Relaxed structures from a DFT study of the reaction O-H* + ZrCl4 → O-ZrCl3* + HCl (first ligand exchange) on amorphous HfO2 with 6.7 OH per nm²

They can include metastable forms and reference structures, such as a clean host or a free molecule. Learned potentials proposed many of the starting structures, and made any amorphous part.

A slab (Cl4H14Hf28O63Zr), relaxed in r2SCAN+rVV10 with the first 49 atoms held:
110
Lattice="11.0452 0 0 -0.3012 10.8186 0 0 0 30" pbc="T T F"
H 3.936 6.808 6
O 4.147 7.473 6.655
H 0.503 1.544 7.021
H 2.618 3.776 7.005
O 1.034 0.885 7.479
O 1.971 3.436 7.627
H 6.892 8.544 7.691
O 1.544 9.102 7.87
O 9.528 8.735 8.066
Hf 3.057 7.979 8.209
H 4.377 10.627 8.22
O 2.018 6.307 8.3
O 4.565 9.685 8.312
O 6.901 8.257 8.61
Hf -0.088 9.996 8.559
O 10.165 4.413 8.75
Hf 2.333 1.742 8.914
O 4.261 1.958 8.916
Hf 1.026 4.792 8.981
H 6.879 6.044 8.958
O 9.872 0.572 9.287
O 6.962 5.309 9.578
O 7.571 2.533 9.751
Hf 8.725 8.243 9.782
O 1.72 0.124 9.932
Hf 5.617 9.168 10.042
O 1.548 3.061 10.13
Hf 8.717 4.309 10.109
O 3.958 7.954 10.117
Hf 5.618 2.347 10.356
O 9.403 6.454 10.389
O 10.53 9.066 10.431
O 5.564 0.263 10.567
Hf 8.797 1.012 10.78
O 7.66 9.826 10.836
O 0.983 5.385 10.872
O 5.046 4.194 10.951
O 6.887 7.56 10.973
O 9.74 2.813 11.216
Hf 6.206 5.764 11.69
O 1.466 8.172 11.661
Hf 0.733 10.249 11.7
Hf -0.152 6.857 11.828
Hf 0.517 3.438 11.92
O 7.726 4.499 11.956
O 4.279 2.079 12.061
O 6.846 1.814 12.203
Hf 3.387 7.977 12.179
O 5.192 9.052 12.168
O 9.951 0.17 12.264
O 0.977 1.476 12.333
O 4.178 6.118 12.328
Hf 5.166 0.306 12.643
O 10.291 5.038 12.583
O 2.798 10.18 12.554
Hf 4.017 4.004 12.755
O 9.4 8.114 12.795
Hf 7.382 8.683 12.766
O 2.084 3.863 13.161
O 6.781 6.849 13.491
O 6.691 10.447 13.515
Hf 7.476 3.122 13.605
O 5.766 4.244 13.587
O 0.45 9.913 13.726
O 0.403 6.868 13.893
Hf 10.781 1.064 13.983
O -0.084 3.151 14.211
O 3.032 8.119 14.247
O 8.85 1.726 14.283
O 4.429 0.181 14.533
Hf 10.224 5.152 14.566
Hf 10.156 8.61 14.749
O 8.275 4.703 14.782
Hf 2.252 10.098 14.761
H 5.774 4.855 14.86
O 7.906 8.745 14.894
O 6.516 1.863 15.03
O 3.197 5.21 14.978
O 1.564 1.232 15.061
Hf 7.909 0.144 15.169
Hf 1.839 3.324 15.158
O 3.881 2.889 15.304
Hf 7.436 6.641 15.416
Hf 1.918 6.815 15.36
O 9.615 10.521 15.381
O 9.474 6.845 15.539
O 0.748 5.047 15.801
O 5.852 5.288 15.794
O 0.99 8.622 15.844
Hf 4.916 1.366 16.101
H 5.719 8.501 16.517
Hf 4.162 4.7 16.731
O 3.144 10.687 16.688
O 6.6 0.074 16.807
O 6.161 7.687 16.793
O 2.975 6.468 17.135
O 2.374 3.592 17.236
H 2.727 10.504 17.535
O 5.121 2.901 17.575
H 6.475 10.389 17.623
H 1.701 4.117 17.685
H 3.149 7.036 17.902
Cl 8.07 5.814 17.962
H 5.931 3.031 18.08
O 4.994 5.544 18.522
Zr 6.242 7.287 18.908
Cl 4.204 8.618 19.125
Cl 7.678 9.245 19.141
H 5.063 4.963 19.289
Cl 6.496 6.409 21.107

A slab (Cl4H14Hf28O63Zr), relaxed in r2SCAN+rVV10 with the first 49 atoms held:
110
Lattice="11.0452 0 0 -0.3012 10.8186 0 0 0 30" pbc="T T F"
H 3.936 6.808 6
O 4.147 7.473 6.655
H 0.503 1.544 7.021
H 2.618 3.776 7.005
O 1.034 0.885 7.479
O 1.971 3.436 7.627
H 6.892 8.544 7.691
O 1.544 9.102 7.87
O 9.528 8.735 8.066
Hf 3.057 7.979 8.209
H 4.377 10.627 8.22
O 2.018 6.307 8.3
O 4.565 9.685 8.312
O 6.901 8.257 8.61
Hf -0.088 9.996 8.559
O 10.165 4.413 8.75
Hf 2.333 1.742 8.914
O 4.261 1.958 8.916
Hf 1.026 4.792 8.981
H 6.879 6.044 8.958
O 9.872 0.572 9.287
O 6.962 5.309 9.578
O 7.571 2.533 9.751
Hf 8.725 8.243 9.782
O 1.72 0.124 9.932
Hf 5.617 9.168 10.042
O 1.548 3.061 10.13
Hf 8.717 4.309 10.109
O 3.958 7.954 10.117
Hf 5.618 2.347 10.356
O 9.403 6.454 10.389
O 10.53 9.066 10.431
O 5.564 0.263 10.567
Hf 8.797 1.012 10.78
O 7.66 9.826 10.836
O 0.983 5.385 10.872
O 5.046 4.194 10.951
O 6.887 7.56 10.973
O 9.74 2.813 11.216
Hf 6.206 5.764 11.69
O 1.466 8.172 11.661
Hf 0.733 10.249 11.7
Hf -0.152 6.857 11.828
Hf 0.517 3.438 11.92
O 7.726 4.499 11.956
O 4.279 2.079 12.061
O 6.846 1.814 12.203
Hf 3.387 7.977 12.179
O 5.192 9.052 12.168
O 9.966 0.169 12.25
O 0.983 1.476 12.334
O 4.155 6.11 12.306
Hf 5.153 0.297 12.641
O 10.336 5.034 12.626
O 2.798 10.193 12.555
Hf 4.007 4.019 12.75
Hf 7.395 8.685 12.757
O 9.398 8.072 12.867
O 2.084 3.839 13.168
O 6.684 6.894 13.424
O 6.713 10.44 13.516
Hf 7.466 3.121 13.588
O 5.759 4.247 13.587
O 0.449 9.889 13.736
Hf 10.801 1.072 13.981
O 0.365 6.872 13.963
O 3.052 8.116 14.221
O 8.863 1.753 14.256
O -0.053 3.151 14.262
O 4.461 0.147 14.545
O 8.269 4.827 14.616
Hf 10.285 5.096 14.629
H 5.678 5.029 14.775
Hf 2.263 10.098 14.761
Hf 10.207 8.605 14.855
O 7.908 8.671 14.927
O 3.258 5.181 14.957
O 1.59 1.217 15.061
O 6.556 1.859 15.06
Hf 7.92 0.159 15.157
Hf 1.904 3.334 15.191
O 3.921 2.862 15.335
Hf 7.476 6.597 15.281
O 9.613 10.532 15.313
Hf 2.001 6.793 15.367
O 5.807 5.477 15.695
O 0.868 5.069 15.778
O 9.544 6.776 15.823
O 1.053 8.628 15.85
Hf 4.938 1.339 16.111
O 3.14 10.696 16.718
O 6.611 0.025 16.796
Hf 4.262 4.687 16.786
O 3.174 6.534 17.072
O 2.44 3.652 17.268
Cl 9.405 4.124 17.339
O 7.361 6.765 17.346
H 6.279 10.076 17.377
H 2.557 10.701 17.484
O 5.191 2.862 17.57
H 1.764 4.171 17.73
H 6.572 6.363 17.82
Cl 9.541 8.982 17.936
H 3.114 6.917 17.951
Zr 9.352 6.544 18.062
H 5.924 2.961 18.183
O 5.234 5.534 18.37
Cl 0.615 6.361 18.809
H 5.545 5.149 19.192
Cl 8.334 6.129 20.169

A slab (Cl4H14Hf28O63Zr), relaxed in r2SCAN+rVV10 with the first 49 atoms held:
110
Lattice="11.0452 0 0 -0.3012 10.8186 0 0 0 30" pbc="T T F"
H 3.936 6.808 6
O 4.146 7.474 6.655
H 0.503 1.544 7.021
H 2.618 3.776 7.006
O 1.034 0.885 7.479
O 1.971 3.436 7.627
H 6.892 8.544 7.691
O 1.544 9.102 7.87
O 9.528 8.735 8.066
Hf 3.057 7.979 8.209
H 4.377 10.627 8.22
O 2.018 6.307 8.3
O 4.565 9.685 8.312
O 6.901 8.256 8.61
Hf -0.088 9.996 8.558
O 10.165 4.413 8.75
Hf 2.333 1.742 8.914
O 4.261 1.958 8.916
Hf 1.026 4.792 8.981
H 6.879 6.044 8.958
O 9.872 0.572 9.287
O 6.962 5.309 9.578
O 7.57 2.533 9.751
Hf 8.725 8.243 9.782
O 1.72 0.124 9.932
Hf 5.617 9.168 10.042
O 1.548 3.061 10.13
Hf 8.717 4.309 10.109
O 3.958 7.954 10.117
Hf 5.618 2.347 10.356
O 9.403 6.454 10.39
O 10.53 9.066 10.431
O 5.564 0.263 10.567
Hf 8.797 1.012 10.78
O 7.66 9.826 10.836
O 0.983 5.385 10.872
O 5.046 4.194 10.951
O 6.887 7.56 10.973
O 9.74 2.813 11.216
Hf 6.206 5.764 11.69
O 1.466 8.172 11.661
Hf 0.732 10.249 11.7
Hf -0.152 6.857 11.828
Hf 0.517 3.438 11.92
O 7.726 4.499 11.956
O 4.279 2.08 12.061
O 6.846 1.814 12.203
Hf 3.387 7.977 12.179
O 5.192 9.052 12.168
O 9.95 0.169 12.265
O 0.977 1.476 12.332
O 4.178 6.118 12.328
Hf 5.165 0.306 12.644
O 10.292 5.037 12.584
O 2.799 10.18 12.555
Hf 4.016 4.005 12.754
O 9.401 8.114 12.795
Hf 7.382 8.684 12.765
O 2.084 3.86 13.16
O 6.78 6.85 13.491
O 6.692 10.448 13.513
Hf 7.476 3.122 13.605
O 5.766 4.244 13.587
O 0.45 9.912 13.726
O 0.403 6.866 13.893
Hf 10.782 1.063 13.983
O -0.083 3.151 14.212
O 3.031 8.118 14.246
O 8.851 1.727 14.282
O 4.432 0.176 14.536
Hf 10.224 5.152 14.567
Hf 10.156 8.61 14.75
O 8.274 4.703 14.782
Hf 2.252 10.098 14.761
H 5.773 4.857 14.858
O 7.906 8.747 14.893
O 6.516 1.862 15.029
O 3.195 5.206 14.976
O 1.566 1.232 15.059
Hf 7.91 0.144 15.168
Hf 1.839 3.324 15.158
O 3.883 2.888 15.305
Hf 7.434 6.644 15.415
Hf 1.918 6.813 15.361
O 9.616 10.522 15.382
O 9.471 6.846 15.537
O 0.748 5.045 15.803
O 5.851 5.29 15.792
O 0.99 8.621 15.844
Hf 4.917 1.365 16.102
H 5.72 8.507 16.515
Hf 4.164 4.696 16.729
O 3.138 10.691 16.688
O 6.6 0.072 16.806
O 6.157 7.692 16.79
O 2.975 6.464 17.134
O 2.382 3.582 17.236
H 2.708 10.518 17.531
O 5.129 2.902 17.573
H 6.477 10.388 17.623
H 1.715 4.098 17.704
H 3.151 7.033 17.9
Cl 8.064 5.819 17.961
H 5.936 3.035 18.08
O 4.991 5.543 18.522
Zr 6.235 7.29 18.906
Cl 4.198 8.62 19.121
Cl 7.675 9.246 19.142
H 5.066 4.964 19.29
Cl 6.488 6.413 21.105

A slab (Cl3H13Hf28O63Zr), relaxed in r2SCAN+rVV10 with the first 49 atoms held:
108
Lattice="11.0452 0 0 -0.3012 10.8186 0 0 0 30" pbc="T T F"
H 3.936 6.808 6
O 4.147 7.473 6.655
H 0.503 1.544 7.021
H 2.618 3.776 7.005
O 1.034 0.885 7.479
O 1.971 3.436 7.627
H 6.892 8.544 7.691
O 1.544 9.102 7.87
O 9.528 8.735 8.066
Hf 3.057 7.979 8.209
H 4.377 10.627 8.22
O 2.018 6.307 8.3
O 4.565 9.685 8.312
O 6.901 8.257 8.61
Hf -0.088 9.996 8.559
O 10.165 4.413 8.75
Hf 2.333 1.742 8.914
O 4.261 1.958 8.916
Hf 1.026 4.792 8.981
H 6.879 6.044 8.958
O 9.872 0.572 9.287
O 6.962 5.309 9.578
O 7.571 2.533 9.751
Hf 8.725 8.243 9.782
O 1.72 0.124 9.932
Hf 5.617 9.168 10.042
O 1.548 3.061 10.13
Hf 8.717 4.309 10.109
O 3.958 7.954 10.117
Hf 5.618 2.347 10.356
O 9.403 6.454 10.389
O 10.53 9.066 10.431
O 5.564 0.263 10.567
Hf 8.797 1.012 10.78
O 7.66 9.826 10.836
O 0.983 5.385 10.872
O 5.046 4.194 10.951
O 6.887 7.56 10.973
O 9.74 2.813 11.216
Hf 6.206 5.764 11.69
O 1.466 8.172 11.661
Hf 0.733 10.249 11.7
Hf -0.152 6.857 11.828
Hf 0.517 3.438 11.92
O 7.726 4.499 11.956
O 4.279 2.079 12.061
O 6.846 1.814 12.203
Hf 3.387 7.977 12.179
O 5.192 9.052 12.168
O 9.947 0.17 12.268
O 0.977 1.476 12.336
O 4.18 6.118 12.334
Hf 5.161 0.303 12.642
O 10.292 5.037 12.582
O 2.796 10.18 12.551
Hf 4.021 4.001 12.763
O 9.405 8.11 12.79
Hf 7.385 8.688 12.76
O 2.084 3.878 13.157
O 6.789 6.852 13.486
O 6.691 10.451 13.51
Hf 7.465 3.125 13.608
O 5.766 4.258 13.605
O 0.447 9.915 13.725
O 0.405 6.865 13.894
Hf 10.779 1.066 13.986
O -0.082 3.153 14.21
O 3.025 8.118 14.247
O 8.846 1.728 14.286
O 4.431 0.16 14.534
Hf 10.231 5.149 14.564
Hf 10.158 8.615 14.742
O 8.276 4.708 14.776
Hf 2.248 10.097 14.762
H 5.714 4.954 14.881
O 7.916 8.747 14.869
O 6.521 1.858 15.037
O 3.178 5.212 15.01
O 1.563 1.231 15.061
Hf 7.9 0.145 15.167
Hf 1.842 3.332 15.155
O 3.881 2.887 15.272
Hf 7.473 6.628 15.395
Hf 1.915 6.812 15.365
O 9.609 10.523 15.388
O 9.494 6.848 15.554
O 0.74 5.047 15.808
O 5.799 5.399 15.801
O 0.982 8.631 15.846
Hf 4.902 1.372 16.086
O 3.135 10.691 16.693
O 6.576 0.06 16.81
Hf 4.145 4.691 16.791
H 5.959 8.402 16.773
O 6.583 7.703 17.001
O 2.345 3.587 17.235
O 2.951 6.492 17.161
H 2.658 10.592 17.522
O 5.068 2.868 17.562
H 6.178 10.282 17.565
H 1.663 4.109 17.672
Cl 8.166 5.507 17.938
H 3.092 7.025 17.951
H 5.595 2.995 18.356
O 4.931 5.427 18.538
Zr 6.212 6.734 18.892
Cl 4.798 8.762 19.108
Cl 6.976 6.645 21.138

A slab (Cl3H13Hf28O63Zr), relaxed in r2SCAN+rVV10 with the first 49 atoms held:
108
Lattice="11.0452 0 0 -0.3012 10.8186 0 0 0 30" pbc="T T F"
H 3.936 6.808 6
O 4.147 7.473 6.655
H 0.503 1.544 7.021
H 2.618 3.776 7.005
O 1.034 0.885 7.479
O 1.971 3.436 7.627
H 6.892 8.544 7.691
O 1.544 9.102 7.87
O 9.528 8.735 8.066
Hf 3.057 7.979 8.209
H 4.377 10.627 8.22
O 2.018 6.307 8.3
O 4.565 9.685 8.312
O 6.901 8.257 8.61
Hf -0.088 9.996 8.559
O 10.165 4.413 8.75
Hf 2.333 1.742 8.914
O 4.261 1.958 8.916
Hf 1.026 4.792 8.981
H 6.879 6.044 8.958
O 9.872 0.572 9.287
O 6.962 5.309 9.578
O 7.571 2.533 9.751
Hf 8.725 8.243 9.782
O 1.72 0.124 9.932
Hf 5.617 9.168 10.042
O 1.548 3.061 10.13
Hf 8.717 4.309 10.109
O 3.958 7.954 10.117
Hf 5.618 2.347 10.356
O 9.403 6.454 10.389
O 10.53 9.066 10.431
O 5.564 0.263 10.567
Hf 8.797 1.012 10.78
O 7.66 9.826 10.836
O 0.983 5.385 10.872
O 5.046 4.194 10.951
O 6.887 7.56 10.973
O 9.74 2.813 11.216
Hf 6.206 5.764 11.69
O 1.466 8.172 11.661
Hf 0.733 10.249 11.7
Hf -0.152 6.857 11.828
Hf 0.517 3.438 11.92
O 7.726 4.499 11.956
O 4.279 2.079 12.061
O 6.846 1.814 12.203
Hf 3.387 7.977 12.179
O 5.192 9.052 12.168
O 9.946 0.158 12.266
O 0.97 1.47 12.335
O 4.173 6.112 12.328
O 2.8 10.174 12.55
Hf 5.151 0.301 12.638
O 10.3 5.035 12.593
Hf 7.384 8.693 12.75
Hf 4.021 4.009 12.766
O 9.412 8.094 12.795
O 2.089 3.832 13.159
O 6.755 6.875 13.466
O 6.679 10.449 13.512
Hf 7.47 3.119 13.617
O 5.763 4.249 13.631
O 0.455 9.904 13.729
O 0.413 6.86 13.901
Hf 10.776 1.054 13.986
O -0.084 3.144 14.223
O 3.035 8.116 14.243
O 8.847 1.716 14.273
O 4.405 0.223 14.522
Hf 10.244 5.144 14.578
Hf 10.17 8.599 14.75
O 8.283 4.712 14.788
O 7.938 8.743 14.843
Hf 2.256 10.097 14.764
H 5.755 4.968 14.894
O 3.199 5.182 14.957
O 1.56 1.219 15.068
O 6.55 1.856 15.085
Hf 7.905 0.122 15.163
Hf 1.838 3.305 15.158
O 3.879 2.873 15.332
Hf 7.488 6.663 15.371
Hf 1.939 6.81 15.365
O 9.621 10.51 15.386
O 9.51 6.83 15.596
O 0.77 5.04 15.808
O 5.828 5.425 15.819
O 1.006 8.614 15.85
Hf 4.935 1.336 16.123
Hf 4.155 4.646 16.708
O 3.153 10.667 16.696
O 6.246 10.77 16.755
O 3.043 6.459 17.115
O 6.99 7.52 17.126
O 2.377 3.573 17.247
H 6.084 9.949 17.245
O 5.23 2.91 17.532
H 2.758 10.439 17.543
H 1.71 4.085 17.721
H 6.119 3.131 17.857
H 3.259 7.024 17.875
Cl 7.82 4.728 18.502
O 4.875 5.355 18.638
Zr 6.449 6.811 18.779
Cl 4.592 8.454 19.015
H 5.12 4.559 19.127
Cl 7.735 7.651 20.58

A slab (Cl3H13Hf28O63Zr), relaxed in r2SCAN+rVV10 with the first 49 atoms held:
108
Lattice="11.0452 0 0 -0.3012 10.8186 0 0 0 30" pbc="T T F"
H 3.936 6.808 6
O 4.147 7.473 6.655
H 0.503 1.544 7.021
H 2.618 3.776 7.005
O 1.034 0.885 7.479
O 1.971 3.436 7.627
H 6.892 8.544 7.691
O 1.544 9.102 7.87
O 9.528 8.735 8.066
Hf 3.057 7.979 8.209
H 4.377 10.627 8.22
O 2.018 6.307 8.3
O 4.565 9.685 8.312
O 6.901 8.257 8.61
Hf -0.088 9.996 8.559
O 10.165 4.413 8.75
Hf 2.333 1.742 8.914
O 4.261 1.958 8.916
Hf 1.026 4.792 8.981
H 6.879 6.044 8.958
O 9.872 0.572 9.287
O 6.962 5.309 9.578
O 7.571 2.533 9.751
Hf 8.725 8.243 9.782
O 1.72 0.124 9.932
Hf 5.617 9.168 10.042
O 1.548 3.061 10.13
Hf 8.717 4.309 10.109
O 3.958 7.954 10.117
Hf 5.618 2.347 10.356
O 9.403 6.454 10.389
O 10.53 9.066 10.431
O 5.564 0.263 10.567
Hf 8.797 1.012 10.78
O 7.66 9.826 10.836
O 0.983 5.385 10.872
O 5.046 4.194 10.951
O 6.887 7.56 10.973
O 9.74 2.813 11.216
Hf 6.206 5.764 11.69
O 1.466 8.172 11.661
Hf 0.733 10.249 11.7
Hf -0.152 6.857 11.828
Hf 0.517 3.438 11.92
O 7.726 4.499 11.956
O 4.279 2.079 12.061
O 6.846 1.814 12.203
Hf 3.387 7.977 12.179
O 5.192 9.052 12.168
O 9.969 0.174 12.255
O 0.994 1.495 12.348
O 4.171 6.123 12.341
O 2.786 10.187 12.547
Hf 5.163 0.299 12.631
O 10.28 5.046 12.601
Hf 7.385 8.702 12.749
Hf 4.035 3.964 12.802
O 9.421 8.101 12.797
O 2.074 3.992 13.18
O 6.741 6.902 13.475
O 6.697 10.468 13.487
Hf 7.473 3.141 13.594
O 5.796 4.306 13.588
O 0.442 9.91 13.727
O 0.417 6.837 13.93
Hf 10.771 1.068 13.988
O 8.854 1.735 14.247
O -0.057 3.162 14.216
O 3.021 8.136 14.254
O 4.454 0.102 14.525
Hf 10.19 5.12 14.58
O 8.273 4.694 14.8
Hf 10.134 8.618 14.756
O 7.944 8.786 14.833
Hf 2.247 10.106 14.757
O 3.894 2.833 14.941
H 5.787 4.879 14.95
O 6.548 1.896 15.049
Hf 7.9 0.152 15.149
O 1.571 1.223 15.056
Hf 1.894 3.262 15.132
O 3.223 5.334 15.144
Hf 1.891 6.869 15.341
Hf 7.406 6.708 15.391
O 9.619 10.536 15.386
O 9.453 6.838 15.556
O 0.7 5.047 15.91
O 5.876 5.313 15.868
O 1.002 8.662 15.86
Hf 4.887 1.403 15.998
O 3.086 10.783 16.691
O 6.189 10.794 16.684
Hf 4.169 4.79 16.881
O 6.622 7.7 16.921
H 6.071 9.887 17.019
O 2.438 3.595 17.117
H 2.777 0.077 17.426
O 2.466 6.301 17.395
O 5.046 2.918 17.491
H 6.127 7.199 17.59
Cl 10.38 2.857 17.729
Zr 0.919 4.661 18.013
H 5.79 3.012 18.094
H 2.624 6.927 18.11
O 4.963 5.789 18.397
Cl 10.53 6.507 18.578
H 4.64 5.852 19.299
Cl 2.111 4.544 20.105

A slab (Cl3H13Hf28O63Zr), relaxed in r2SCAN+rVV10 with the first 49 atoms held:
108
Lattice="11.0452 0 0 -0.3012 10.8186 0 0 0 30" pbc="T T F"
H 3.936 6.808 6
O 4.146 7.474 6.655
H 0.503 1.544 7.021
H 2.618 3.776 7.006
O 1.034 0.885 7.479
O 1.971 3.436 7.627
H 6.892 8.544 7.691
O 1.544 9.102 7.87
O 9.528 8.735 8.066
Hf 3.057 7.979 8.209
H 4.377 10.627 8.22
O 2.018 6.307 8.3
O 4.565 9.685 8.312
O 6.901 8.256 8.61
Hf -0.088 9.996 8.558
O 10.165 4.413 8.75
Hf 2.333 1.742 8.914
O 4.261 1.958 8.916
Hf 1.026 4.792 8.981
H 6.879 6.044 8.958
O 9.872 0.572 9.287
O 6.962 5.309 9.578
O 7.57 2.533 9.751
Hf 8.725 8.243 9.782
O 1.72 0.124 9.932
Hf 5.617 9.168 10.042
O 1.548 3.061 10.13
Hf 8.717 4.309 10.109
O 3.958 7.954 10.117
Hf 5.618 2.347 10.356
O 9.403 6.454 10.39
O 10.53 9.066 10.431
O 5.564 0.263 10.567
Hf 8.797 1.012 10.78
O 7.66 9.826 10.836
O 0.983 5.385 10.872
O 5.046 4.194 10.951
O 6.887 7.56 10.973
O 9.74 2.813 11.216
Hf 6.206 5.764 11.69
O 1.466 8.172 11.661
Hf 0.732 10.249 11.7
Hf -0.152 6.857 11.828
Hf 0.517 3.438 11.92
O 7.726 4.499 11.956
O 4.279 2.08 12.061
O 6.846 1.814 12.203
Hf 3.387 7.977 12.179
O 5.192 9.052 12.168
O 9.948 0.17 12.268
O 0.976 1.477 12.336
O 4.18 6.118 12.333
Hf 5.16 0.303 12.642
O 10.291 5.037 12.582
O 2.796 10.18 12.55
Hf 4.021 4.001 12.762
O 9.406 8.111 12.79
Hf 7.385 8.688 12.76
O 2.084 3.878 13.157
O 6.789 6.852 13.485
O 6.69 10.451 13.511
Hf 7.464 3.125 13.608
O 5.765 4.259 13.606
O 0.447 9.916 13.726
O 0.405 6.866 13.894
Hf 10.779 1.066 13.986
O -0.083 3.153 14.209
O 3.024 8.118 14.247
O 8.846 1.728 14.285
O 4.43 0.16 14.534
Hf 10.231 5.149 14.564
Hf 10.158 8.615 14.742
O 8.276 4.709 14.776
Hf 2.247 10.096 14.763
H 5.714 4.954 14.881
O 7.916 8.746 14.869
O 6.52 1.858 15.037
O 3.179 5.213 15.011
O 1.562 1.232 15.062
Hf 7.9 0.145 15.166
Hf 1.842 3.332 15.155
O 3.881 2.888 15.272
Hf 7.473 6.628 15.395
Hf 1.915 6.812 15.366
O 9.609 10.523 15.387
O 9.494 6.848 15.554
O 0.74 5.048 15.807
O 5.799 5.4 15.801
O 0.983 8.632 15.846
Hf 4.902 1.372 16.086
O 3.133 10.693 16.694
O 6.576 0.06 16.809
Hf 4.145 4.691 16.791
H 5.961 8.402 16.773
O 6.585 7.702 17.001
O 2.344 3.588 17.235
O 2.95 6.492 17.162
H 2.657 10.592 17.523
O 5.065 2.868 17.563
H 6.177 10.282 17.564
H 1.662 4.11 17.673
Cl 8.166 5.507 17.943
H 3.094 7.028 17.95
H 5.589 2.994 18.359
O 4.931 5.426 18.538
Zr 6.211 6.735 18.892
Cl 4.79 8.76 19.097
Cl 6.971 6.656 21.139

A slab (Cl3H13Hf28O63Zr), relaxed in r2SCAN+rVV10 with the first 49 atoms held:
108
Lattice="11.0452 0 0 -0.3012 10.8186 0 0 0 30" pbc="T T F"
H 3.936 6.808 6
O 4.146 7.474 6.655
H 0.503 1.544 7.021
H 2.618 3.776 7.006
O 1.034 0.885 7.479
O 1.971 3.436 7.627
H 6.892 8.544 7.691
O 1.544 9.102 7.87
O 9.528 8.735 8.066
Hf 3.057 7.979 8.209
H 4.377 10.627 8.22
O 2.018 6.307 8.3
O 4.565 9.685 8.312
O 6.901 8.256 8.61
Hf -0.088 9.996 8.558
O 10.165 4.413 8.75
Hf 2.333 1.742 8.914
O 4.261 1.958 8.916
Hf 1.026 4.792 8.981
H 6.879 6.044 8.958
O 9.872 0.572 9.287
O 6.962 5.309 9.578
O 7.57 2.533 9.751
Hf 8.725 8.243 9.782
O 1.72 0.124 9.932
Hf 5.617 9.168 10.042
O 1.548 3.061 10.13
Hf 8.717 4.309 10.109
O 3.958 7.954 10.117
Hf 5.618 2.347 10.356
O 9.403 6.454 10.39
O 10.53 9.066 10.431
O 5.564 0.263 10.567
Hf 8.797 1.012 10.78
O 7.66 9.826 10.836
O 0.983 5.385 10.872
O 5.046 4.194 10.951
O 6.887 7.56 10.973
O 9.74 2.813 11.216
Hf 6.206 5.764 11.69
O 1.466 8.172 11.661
Hf 0.732 10.249 11.7
Hf -0.152 6.857 11.828
Hf 0.517 3.438 11.92
O 7.726 4.499 11.956
O 4.279 2.08 12.061
O 6.846 1.814 12.203
Hf 3.387 7.977 12.179
O 5.192 9.052 12.168
O 9.951 0.16 12.265
O 0.974 1.473 12.335
O 4.176 6.114 12.33
Hf 5.157 0.302 12.637
O 10.3 5.036 12.593
O 2.801 10.171 12.551
Hf 4.019 4.007 12.757
O 9.414 8.098 12.784
Hf 7.387 8.691 12.751
O 2.088 3.836 13.16
O 6.77 6.869 13.483
O 6.683 10.451 13.503
Hf 7.467 3.126 13.62
O 5.754 4.25 13.63
O 0.457 9.907 13.728
O 0.403 6.865 13.904
Hf 10.782 1.06 13.986
O -0.082 3.15 14.227
O 3.032 8.106 14.244
O 8.851 1.725 14.26
O 4.408 0.214 14.522
Hf 10.224 5.15 14.577
Hf 10.166 8.604 14.742
O 8.271 4.716 14.769
O 7.953 8.759 14.832
Hf 2.257 10.092 14.761
H 5.735 4.974 14.881
O 3.186 5.169 14.976
Hf 7.915 0.131 15.149
O 1.568 1.222 15.068
O 6.554 1.86 15.089
Hf 1.838 3.313 15.162
O 3.883 2.867 15.355
Hf 7.463 6.68 15.403
Hf 1.927 6.807 15.368
O 9.629 10.521 15.387
O 9.489 6.846 15.589
O 0.752 5.05 15.808
O 5.798 5.43 15.81
O 1.005 8.612 15.852
Hf 4.942 1.318 16.122
Hf 4.158 4.629 16.718
O 3.159 10.639 16.695
O 6.252 10.741 16.732
O 6.73 7.731 17.007
O 3.001 6.439 17.149
H 6.123 9.852 17.099
O 2.337 3.615 17.255
H 2.716 10.467 17.531
O 5.12 2.862 17.561
H 1.655 4.174 17.645
H 3.257 7.084 17.831
Cl 8.023 5.128 18.021
H 5.756 3.037 18.261
O 4.989 5.368 18.619
Zr 6.459 6.935 18.685
H 4.271 5.609 19.219
Cl 4.439 8.281 19.287
Cl 7.823 7.884 20.38
